Relaxed point defects in ThHfO4 (P2/c)

Each is one defect in a periodic cell, named by the atoms that it adds and removes. Nearby atoms may have rearranged, and its site needn't be the most stable one. Unless it was free, the lattice is the bulk crystal's, which may come from another functional.

One O vacancy (Hf12O47Th12, charge +2), loosely relaxed in r2SCAN+rVV10:
71
Lattice="5.9081 -5.5629 -5.4424 5.9081 5.5629 -5.4424 4.102 0 10.9469" pbc="T T T"
O 10.251 0.396 -8.637
Hf 8.714 -1.714 -6.807
Th 11.3 1.237 -6.74
O 9.922 -0.356 -5.892
O 7.411 -2.565 -5.459
O 7.367 3.099 -5.504
O 9.847 2.564 -5.37
O 12.418 0.379 -4.873
O 7.134 0.458 -4.913
Th 5.76 -1.255 -4.179
Hf 8.444 1.731 -4.075
Th 5.741 4.263 -4.082
Th 11.052 -1.295 -4.047
O 4.347 0.371 -3.208
O 9.606 0.362 -3.159
O 8.876 -2.736 -2.77
O 7.051 2.503 -2.756
O 4.215 3.045 -2.669
O 4.298 -2.496 -2.628
O 9.527 3.062 -2.647
O 6.76 -0.594 -2.217
O 12.133 -0.412 -2.176
O 6.879 5.211 -2.194
Hf 2.827 -1.659 -1.371
Th 5.519 1.304 -1.401
Th 10.791 1.33 -1.316
Hf 8.126 3.874 -1.332
Hf 8.152 -1.624 -1.248
O 9.422 -0.371 -0.453
O 14.638 -0.385 -0.439
O 3.821 -0.167 -0.313
O 6.731 -2.59 -0.143
O 12.035 -2.518 0.001
O 4.043 2.541 -0.002
O 6.732 3.071 -0.031
O 9.232 -3.008 0.107
O 9.202 2.513 0.092
O 6.632 0.345 0.45
O 1.16 0.429 0.552
O 11.891 0.421 0.565
Hf 2.788 1.411 1.071
Hf 7.839 -3.874 1.373
Th 5.222 -1.321 1.394
Th 10.503 -1.281 1.441
Hf 7.8 1.712 1.397
Hf 13.142 1.72 1.413
O 9.04 -5.18 2.267
O 3.853 0.306 2.306
O 9.071 0.419 2.257
O 6.438 -3.038 2.656
O 11.744 -3.044 2.736
O 6.332 2.509 2.674
O 11.783 2.55 2.73
O 8.905 -2.517 2.811
O 8.861 3.054 2.817
O 6.293 -0.381 3.247
O 11.571 -0.389 3.325
Th 10.134 -4.256 4.124
Hf 7.521 -1.696 4.111
Th 10.17 1.35 4.118
Hf 7.497 3.869 4.138
Th 4.851 1.271 4.159
O 3.429 -0.372 5.014
O 8.758 -0.368 4.98
O 6.132 -2.496 5.416
O 8.619 -3.023 5.553
O 8.612 2.512 5.558
O 5.958 0.394 5.992
Th 4.555 -1.31 6.859
Hf 7.215 1.708 6.859
O 5.653 -0.382 8.733

One O vacancy (Hf12O47Th12, charge -2), loosely relaxed in r2SCAN+rVV10:
71
Lattice="5.9081 -5.5629 -5.4424 5.9081 5.5629 -5.4424 4.102 0 10.9469" pbc="T T T"
O 10.285 0.402 -8.673
Hf 8.725 -1.706 -6.793
O 9.976 -0.376 -5.967
O 7.293 -2.492 -5.531
O 7.334 3.074 -5.5
O 9.815 2.504 -5.4
O 7.173 0.42 -4.946
O 12.471 0.403 -4.9
Th 5.788 -1.281 -4.081
Th 11.06 -1.311 -4.088
Hf 8.436 1.714 -4.087
Th 5.753 4.252 -4.087
Hf 8.324 -3.768 -3.936
O 4.323 0.414 -3.232
O 9.681 0.423 -3.236
O 7.025 2.456 -2.769
O 4.237 -2.507 -2.682
O 9.625 -2.414 -2.666
O 9.5 3.049 -2.65
O 4.188 3.067 -2.682
O 6.789 -0.445 -2.152
O 12.175 -0.409 -2.184
O 6.825 5.067 -2.195
Th 5.586 -4.25 -1.375
Hf 8.081 -1.846 -1.409
Hf 2.839 -1.733 -1.371
Th 5.431 1.287 -1.342
Th 10.756 1.263 -1.327
Hf 8.111 3.812 -1.338
O 4.061 -0.42 -0.516
O 9.393 -0.415 -0.509
O 14.664 -0.41 -0.46
O 6.712 -2.483 0.022
O 12.046 -2.484 -0.001
O 6.727 3.035 -0.031
O 3.877 2.538 0.074
O 9.205 2.488 0.093
O 9.293 -3.009 0.209
O 6.539 0.417 0.547
O 11.888 0.411 0.55
O 1.173 0.472 0.607
Hf 7.825 -3.843 1.38
Th 5.157 -1.294 1.393
Th 10.446 -1.297 1.381
Hf 7.799 1.7 1.396
Hf 13.144 1.702 1.418
O 3.784 0.405 2.168
O 9.068 -5.158 2.265
O 9.052 0.405 2.261
O 6.433 -3.074 2.717
O 11.726 -3.064 2.72
O 6.445 2.493 2.714
O 11.75 2.501 2.722
O 8.903 -2.496 2.847
O 8.926 3.06 2.815
O 6.233 -0.409 3.275
O 11.571 -0.391 3.284
Hf 7.491 -1.701 4.124
Th 4.707 1.316 4.077
Th 10.166 1.299 4.123
Hf 7.499 3.841 4.113
Th 10.173 -4.245 4.157
O 3.421 -0.44 4.989
O 8.754 -0.388 4.966
O 6.116 -2.494 5.449
O 8.59 -3.054 5.543
O 8.609 2.49 5.536
O 5.92 0.415 5.994
Th 4.562 -1.287 6.846
Hf 7.181 1.712 6.831
O 5.657 -0.415 8.758

One O vacancy (Hf12O47Th12, charge -4), loosely relaxed in r2SCAN+rVV10:
71
Lattice="5.9081 -5.5629 -5.4424 5.9081 5.5629 -5.4424 4.102 0 10.9469" pbc="T T T"
O 10.286 0.415 -8.699
Hf 8.695 -1.713 -6.741
O 9.995 -0.376 -6.007
O 7.186 -2.573 -5.635
O 7.315 3.049 -5.51
O 9.814 2.524 -5.381
O 7.212 0.424 -4.968
O 12.431 0.419 -4.874
Th 10.973 -1.308 -4.096
Hf 8.431 1.73 -4.089
Th 5.756 4.278 -4.092
Th 5.879 -1.321 -4.045
Hf 8.27 -3.704 -3.884
O 4.347 0.437 -3.242
O 9.667 0.443 -3.215
O 7.024 2.481 -2.78
O 4.181 -2.474 -2.698
O 4.162 3.089 -2.676
O 9.504 3.05 -2.632
O 9.824 -2.458 -2.501
O 12.162 -0.422 -2.182
O 6.826 5.083 -2.191
O 6.751 -0.41 -2.095
Hf 8.121 -1.822 -1.488
Th 5.599 -4.218 -1.384
Hf 2.828 -1.728 -1.362
Th 5.407 1.296 -1.35
Th 10.77 1.27 -1.322
Hf 8.105 3.822 -1.339
O 4.075 -0.427 -0.534
O 9.4 -0.375 -0.489
O 14.658 -0.432 -0.473
O 12.059 -2.483 0.004
O 6.743 -2.435 0.014
O 6.727 3.054 -0.027
O 3.846 2.5 0.062
O 9.21 2.501 0.089
O 9.323 -3.016 0.214
O 1.227 0.391 0.556
O 11.892 0.415 0.555
O 6.505 0.456 0.575
Hf 7.818 -3.835 1.342
Th 5.157 -1.275 1.387
Th 10.448 -1.305 1.375
Hf 7.805 1.707 1.388
Hf 13.144 1.718 1.425
O 9.06 -5.161 2.243
O 3.76 0.382 2.19
O 9.048 0.407 2.257
O 6.437 -3.081 2.717
O 11.713 -3.079 2.698
O 6.494 2.467 2.73
O 11.722 2.486 2.727
O 8.901 -2.487 2.832
O 8.939 3.066 2.812
O 6.248 -0.427 3.279
O 11.559 -0.402 3.284
Hf 7.516 -1.714 4.136
Th 4.724 1.298 4.08
Th 10.161 1.283 4.136
Hf 7.489 3.829 4.099
Th 10.173 -4.266 4.161
O 3.409 -0.442 5.003
O 8.777 -0.41 4.962
O 6.099 -2.486 5.448
O 8.549 -3.088 5.508
O 8.608 2.483 5.53
O 5.938 0.402 6.004
Hf 7.191 1.714 6.84
Th 4.561 -1.293 6.854
O 5.662 -0.426 8.736

One O vacancy (Hf12O47Th12, charge -3, atomic moments summing to 0.6 μB), loosely relaxed in r2SCAN+rVV10:
71
Lattice="5.9081 -5.5629 -5.4424 5.9081 5.5629 -5.4424 4.102 0 10.9469" pbc="T T T"
O 10.277 0.401 -8.686
Hf 8.709 -1.71 -6.782
O 9.973 -0.377 -5.982
O 7.235 -2.532 -5.601
O 7.324 3.053 -5.502
O 9.813 2.516 -5.385
O 7.195 0.414 -4.953
O 12.458 0.414 -4.893
Th 5.836 -1.309 -4.061
Th 11.024 -1.307 -4.094
Hf 8.432 1.717 -4.087
Th 5.758 4.268 -4.094
Hf 8.276 -3.727 -3.894
O 4.337 0.427 -3.234
O 9.669 0.423 -3.219
O 7.024 2.465 -2.772
O 4.199 -2.494 -2.679
O 4.177 3.077 -2.678
O 9.769 -2.444 -2.555
O 9.501 3.049 -2.644
O 12.174 -0.412 -2.187
O 6.825 5.078 -2.194
O 6.753 -0.429 -2.1
Hf 8.114 -1.814 -1.454
Th 5.579 -4.238 -1.379
Hf 2.827 -1.728 -1.362
Th 5.411 1.292 -1.345
Th 10.768 1.27 -1.324
Hf 8.108 3.82 -1.34
O 4.064 -0.421 -0.523
O 9.406 -0.385 -0.493
O 14.665 -0.423 -0.469
O 6.734 -2.464 0.005
O 12.053 -2.484 -0.002
O 6.725 3.046 -0.031
O 3.844 2.545 0.085
O 9.207 2.496 0.085
O 9.298 -3.019 0.205
O 1.211 0.413 0.565
O 6.516 0.442 0.565
O 11.89 0.413 0.551
Hf 7.821 -3.836 1.368
Th 5.155 -1.281 1.387
Th 10.449 -1.304 1.375
Hf 7.807 1.703 1.39
Hf 13.142 1.711 1.423
O 3.763 0.394 2.182
O 9.063 -5.158 2.254
O 9.052 0.404 2.258
O 6.433 -3.073 2.715
O 11.723 -3.071 2.703
O 6.48 2.484 2.719
O 11.733 2.493 2.727
O 8.9 -2.49 2.835
O 8.938 3.062 2.813
O 6.243 -0.419 3.273
O 11.565 -0.396 3.278
Hf 7.507 -1.705 4.133
Th 4.722 1.308 4.074
Th 10.163 1.284 4.134
Hf 7.497 3.834 4.104
Th 10.177 -4.254 4.162
O 3.413 -0.439 4.995
O 8.767 -0.399 4.964
O 6.106 -2.49 5.448
O 8.564 -3.076 5.521
O 8.609 2.486 5.532
O 5.933 0.405 5.997
Hf 7.19 1.708 6.833
Th 4.561 -1.29 6.851
O 5.661 -0.42 8.741

One O vacancy (Hf12O47Th12, charge -1, atomic moments summing to 0.6 μB), loosely relaxed in r2SCAN+rVV10:
71
Lattice="5.9081 -5.5629 -5.4424 5.9081 5.5629 -5.4424 4.102 0 10.9469" pbc="T T T"
O 10.269 0.395 -8.663
Hf 8.72 -1.701 -6.8
Th 11.434 1.303 -6.801
O 9.966 -0.379 -5.949
O 7.306 -2.497 -5.523
O 7.333 3.074 -5.497
O 9.811 2.506 -5.391
O 7.164 0.418 -4.94
O 12.476 0.4 -4.909
Th 5.777 -1.29 -4.086
Th 11.06 -1.305 -4.075
Hf 8.426 1.712 -4.081
Th 5.755 4.261 -4.085
Hf 8.349 -3.787 -3.987
O 4.332 0.407 -3.227
O 9.667 0.413 -3.22
O 7.022 2.474 -2.762
O 4.232 -2.512 -2.674
O 9.569 -2.458 -2.659
O 4.191 3.061 -2.674
O 9.497 3.056 -2.649
O 6.804 -0.446 -2.168
O 12.172 -0.402 -2.186
O 6.841 5.111 -2.2
Hf 8.089 -1.79 -1.382
Hf 2.829 -1.723 -1.37
Th 5.437 1.292 -1.342
Th 10.755 1.28 -1.326
Hf 8.108 3.834 -1.336
O 4.056 -0.411 -0.506
O 9.379 -0.417 -0.501
O 14.66 -0.401 -0.452
O 6.71 -2.504 -0.007
O 12.034 -2.495 -0.009
O 6.721 3.045 -0.029
O 3.879 2.533 0.075
O 9.2 2.497 0.089
O 9.245 -3.03 0.162
O 6.551 0.407 0.535
O 11.878 0.406 0.547
O 1.202 0.456 0.573
Hf 7.815 -3.849 1.397
Th 5.151 -1.29 1.387
Th 10.452 -1.298 1.39
Hf 7.8 1.704 1.394
Hf 13.135 1.7 1.415
O 3.766 0.411 2.202
O 9.061 -5.159 2.267
O 9.055 0.405 2.256
O 6.422 -3.061 2.711
O 11.726 -3.061 2.719
O 6.43 2.5 2.709
O 11.746 2.505 2.72
O 8.897 -2.498 2.836
O 8.911 3.061 2.817
O 6.243 -0.4 3.266
O 11.564 -0.395 3.282
Th 10.168 -4.253 4.148
Hf 7.495 -1.699 4.126
Th 4.777 1.305 4.095
Th 10.164 1.304 4.124
Hf 7.503 3.852 4.12
O 3.433 -0.42 4.981
O 8.753 -0.388 4.975
O 6.114 -2.498 5.441
O 8.591 -3.053 5.542
O 8.604 2.501 5.543
O 5.935 0.409 5.99
Th 4.558 -1.291 6.848
Hf 7.193 1.709 6.84
O 5.656 -0.409 8.746

One O vacancy (Hf12O47Th12, charge +1, atomic moments summing to 0.5 μB), relaxed in r2SCAN+rVV10:
71
Lattice="5.9081 -5.5629 -5.4424 5.9081 5.5629 -5.4424 4.102 0 10.9469" pbc="T T T"
O 10.277 0.398 -8.689
Hf 8.701 -1.718 -6.782
Th 11.362 1.3 -6.811
O 9.975 -0.408 -5.955
O 7.328 -2.625 -5.484
O 7.319 3.097 -5.46
O 9.794 2.5 -5.386
O 12.493 0.393 -4.958
O 7.18 0.382 -4.945
Th 5.752 -1.302 -4.079
Th 11.098 -1.277 -4.067
Hf 8.412 1.701 -4.064
Hf 8.484 -3.784 -4.008
Th 5.712 4.201 -4.049
O 4.35 0.389 -3.21
O 9.672 0.401 -3.207
O 7.025 -3.046 -2.763
O 7.006 2.495 -2.758
O 4.204 -2.507 -2.671
O 9.49 -2.507 -2.657
O 4.184 3.055 -2.651
O 9.491 3.056 -2.645
O 6.898 5.182 -2.294
O 6.855 -0.397 -2.204
O 12.197 -0.381 -2.187
Hf 2.807 -1.716 -1.353
Hf 8.1 -1.691 -1.324
Th 5.463 1.292 -1.336
Th 10.764 1.307 -1.325
Hf 8.112 3.874 -1.345
O 4.01 -0.378 -0.464
O 9.36 -0.394 -0.472
O 14.726 -0.419 -0.449
O 6.713 -2.501 -0.032
O 12.034 -2.514 -0.008
O 6.729 3.064 -0.04
O 9.197 -3.048 0.082
O 3.919 2.534 0.102
O 9.205 2.513 0.095
O 6.559 0.397 0.531
O 11.879 0.394 0.547
Hf 7.799 -3.85 1.376
Th 5.151 -1.306 1.388
Th 10.469 -1.297 1.402
Hf 7.812 1.706 1.397
Hf 13.115 1.709 1.411
O 9.053 -5.156 2.249
O 3.734 0.398 2.248
O 9.06 0.399 2.266
O 11.721 -3.063 2.724
O 6.418 -3.048 2.692
O 6.422 2.516 2.705
O 11.73 2.51 2.733
O 8.902 -2.515 2.826
O 8.901 3.054 2.829
O 6.252 -0.395 3.262
O 11.562 -0.416 3.296
Th 10.115 -4.238 4.085
Hf 7.501 -1.7 4.126
Th 4.87 1.296 4.134
Th 10.159 1.296 4.139
Hf 7.515 3.863 4.13
O 3.458 -0.4 4.973
O 8.756 -0.401 4.998
O 6.119 -2.504 5.438
O 8.595 -3.061 5.542
O 8.6 2.499 5.574
O 5.955 0.386 6.009
Th 4.547 -1.31 6.856
Hf 7.201 1.688 6.867
O 5.628 -0.388 8.799

One O vacancy (Hf12O47Th12), loosely relaxed in r2SCAN+rVV10:
71
Lattice="5.9081 -5.5629 -5.4424 5.9081 5.5629 -5.4424 4.102 0 10.9469" pbc="T T T"
O 10.262 0.406 -8.67
Hf 8.708 -1.721 -6.788
Th 11.355 1.307 -6.796
O 9.968 -0.414 -5.939
O 7.309 -2.565 -5.493
O 7.301 3.051 -5.473
O 9.787 2.503 -5.364
O 7.177 0.38 -4.938
O 12.465 0.399 -4.928
Hf 8.378 -3.903 -4.096
Th 5.753 -1.31 -4.071
Th 11.064 -1.308 -4.052
Hf 8.41 1.695 -4.058
Th 5.761 4.27 -4.073
O 4.37 0.411 -3.23
O 9.665 0.397 -3.194
O 7.043 -3.063 -2.774
O 7.02 2.509 -2.756
O 4.191 -2.497 -2.656
O 4.194 3.064 -2.662
O 9.527 -2.498 -2.614
O 9.5 3.054 -2.634
O 6.875 -0.4 -2.211
O 12.178 -0.393 -2.182
O 6.883 5.182 -2.239
Hf 2.775 -1.678 -1.323
Hf 8.123 -1.704 -1.337
Th 5.468 1.294 -1.34
Th 10.769 1.304 -1.32
Hf 8.113 3.868 -1.336
O 4.121 -0.425 -0.519
O 9.356 -0.389 -0.458
O 14.705 -0.417 -0.457
O 6.72 -2.513 -0.038
O 12.026 -2.498 -0.01
O 6.724 3.063 -0.032
O 9.201 -3.051 0.096
O 3.877 2.49 0.081
O 9.203 2.513 0.091
O 6.57 0.402 0.535
O 11.872 0.408 0.559
Hf 7.802 -3.858 1.388
Th 5.161 -1.303 1.386
Th 10.469 -1.298 1.41
Hf 7.817 1.706 1.398
Hf 13.113 1.723 1.43
O 3.741 0.395 2.224
O 9.047 -5.164 2.259
O 9.062 0.4 2.269
O 6.419 -3.056 2.701
O 11.725 -3.056 2.723
O 6.429 2.508 2.704
O 11.721 2.52 2.743
O 8.898 -2.507 2.824
O 8.904 3.059 2.821
O 6.258 -0.398 3.262
O 11.566 -0.409 3.294
Th 10.151 -4.26 4.132
Hf 7.506 -1.7 4.129
Th 4.854 1.309 4.108
Th 10.159 1.298 4.144
Hf 7.513 3.859 4.124
O 3.449 -0.39 4.97
O 8.761 -0.405 4.998
O 6.114 -2.497 5.44
O 8.588 -3.06 5.55
O 8.592 2.506 5.554
O 5.956 0.404 5.989
Th 4.55 -1.296 6.847
Hf 7.206 1.701 6.858
O 5.656 -0.376 8.722
